Relaxed structures from a DFT study of one Ne atom on free-standing monolayer 1H-WSe2 with two Se vacancies, one in each face and as close as they can be

They can include metastable forms, forms that only their symmetry keeps from distorting, and reference structures, such as a clean host or a free molecule. Many lattices were held, and may come from another functional. Learned potentials proposed many of the starting structures, and made any amorphous part.

A sheet (1 Ne, 52 Se and 27 W atoms), relaxed in r2SCAN+rVV10:
80
Lattice="14.869 8.5846 0 -14.869 8.5846 0 0 0 17" pbc="T T F"
Se -1.589 2.716 5.78
Se 1.603 2.716 5.779
Se -6.607 5.714 5.776
Se -3.284 5.675 5.774
Se 0.007 5.673 5.773
Se 3.298 5.675 5.773
Se 6.622 5.714 5.775
Se -11.701 8.59 5.779
Se -8.291 8.579 5.773
Se -4.949 8.573 5.778
Se -1.644 8.566 5.775
Se 1.658 8.566 5.775
Se 4.964 8.573 5.778
Se 8.306 8.58 5.774
Se 11.715 8.591 5.78
Se -9.921 11.426 5.771
Se -6.596 11.438 5.775
Se 6.61 11.438 5.776
Se 9.935 11.425 5.773
Se -3.272 11.464 5.774
Se 0.007 11.451 5.772
Se 3.287 11.464 5.774
Se -4.916 14.315 5.774
Se 4.931 14.314 5.774
Se -1.557 14.411 5.78
Se 1.572 14.41 5.779
W 0.007 3.74 7.43
W -3.269 3.752 7.432
W 3.283 3.751 7.43
W -1.64 6.643 7.432
W 1.654 6.643 7.431
W -8.275 6.671 7.432
W -4.94 6.652 7.433
W 4.955 6.652 7.432
W 8.289 6.671 7.432
W -13.464 9.38 7.428
W 13.478 9.379 7.429
W -9.964 9.528 7.43
W -6.617 9.525 7.432
W -3.29 9.541 7.433
W 0.007 9.531 7.432
W 3.305 9.54 7.432
W 6.631 9.526 7.433
W 9.979 9.528 7.432
W -8.258 12.386 7.432
W -4.933 12.403 7.432
W -1.614 12.439 7.432
W 1.628 12.438 7.431
W 4.947 12.403 7.432
W 8.272 12.386 7.433
W -3.242 15.282 7.431
W 3.256 15.281 7.43
W 0.009 15.543 7.428
Se -1.587 2.714 9.08
Se 1.602 2.713 9.08
Se -6.608 5.714 9.09
Se -3.283 5.674 9.09
Se 0.007 5.671 9.089
Se 3.297 5.673 9.089
Se 6.622 5.714 9.089
Se -11.703 8.591 9.079
Se -8.293 8.58 9.09
Se -4.949 8.573 9.087
Se -1.644 8.565 9.089
Se 1.658 8.565 9.089
Se 4.963 8.572 9.087
Se 8.307 8.579 9.09
Se 11.718 8.591 9.081
Se -9.922 11.425 9.091
Se -6.596 11.439 9.089
Se 6.61 11.439 9.09
Se 9.936 11.425 9.092
Se -3.272 11.465 9.09
Se 0.007 11.452 9.092
Se 3.286 11.464 9.09
Se -4.915 14.315 9.089
Se 4.929 14.316 9.089
Se -1.555 14.414 9.08
Se 1.571 14.412 9.08
Ne 0.233 16.997 11.229

A sheet (1 Ne, 52 Se and 27 W atoms), relaxed in r2SCAN+rVV10:
80
Lattice="14.869 8.5846 0 -14.869 8.5846 0 0 0 17" pbc="T T F"
Se -1.596 2.728 5.826
Se 1.596 2.727 5.827
Se -4.941 2.852 5.818
Se 4.941 2.852 5.819
Se -9.946 5.742 5.821
Se -6.615 5.725 5.822
Se -3.291 5.686 5.82
Se 0 5.684 5.82
Se 3.291 5.686 5.821
Se 6.615 5.725 5.822
Se 9.946 5.742 5.821
Se -11.708 8.602 5.826
Se -8.299 8.591 5.821
Se -4.956 8.584 5.825
Se -1.651 8.577 5.822
Se 1.651 8.577 5.822
Se 4.956 8.584 5.825
Se 8.299 8.591 5.82
Se 11.708 8.602 5.826
Se -6.603 11.45 5.822
Se 6.603 11.45 5.822
Se -3.279 11.476 5.821
Se 0 11.464 5.819
Se 3.279 11.476 5.821
Se -1.564 14.423 5.826
Se 1.565 14.423 5.827
W -1.398 0.806 7.474
W -6.604 3.812 7.479
W -3.276 3.763 7.478
W 0 3.751 7.477
W 3.276 3.763 7.478
W 6.604 3.812 7.479
W -11.62 6.708 7.478
W -8.282 6.683 7.479
W -4.947 6.663 7.479
W -1.647 6.654 7.479
W 1.647 6.654 7.479
W 4.948 6.663 7.479
W 8.282 6.683 7.479
W 11.62 6.708 7.477
W -13.471 9.39 7.475
W -9.971 9.539 7.478
W -6.624 9.537 7.479
W 0 9.543 7.479
W 6.624 9.537 7.479
W 9.972 9.539 7.478
W -3.297 9.552 7.479
W 3.297 9.552 7.479
W -4.94 12.415 7.479
W 4.94 12.415 7.479
W -1.621 12.45 7.478
W 1.622 12.45 7.479
W 0 15.555 7.475
Se -1.595 2.725 9.127
Se 1.595 2.725 9.127
Se -4.94 2.852 9.138
Se 4.941 2.852 9.138
Se -9.947 5.743 9.136
Se -6.615 5.725 9.136
Se -3.29 5.685 9.137
Se 0 5.682 9.136
Se 3.291 5.685 9.137
Se 6.615 5.725 9.136
Se 9.947 5.743 9.136
Se -11.711 8.603 9.128
Se -8.3 8.591 9.137
Se -4.956 8.584 9.133
Se -1.651 8.577 9.136
Se 1.651 8.577 9.136
Se 4.956 8.584 9.133
Se 8.3 8.591 9.137
Se 11.711 8.603 9.127
Se -6.603 11.45 9.136
Se -3.278 11.476 9.137
Se 0 11.464 9.139
Se 3.279 11.476 9.137
Se 6.603 11.45 9.136
Se -1.563 14.425 9.128
Se 1.563 14.425 9.128
Ne -0.014 0.044 11.181
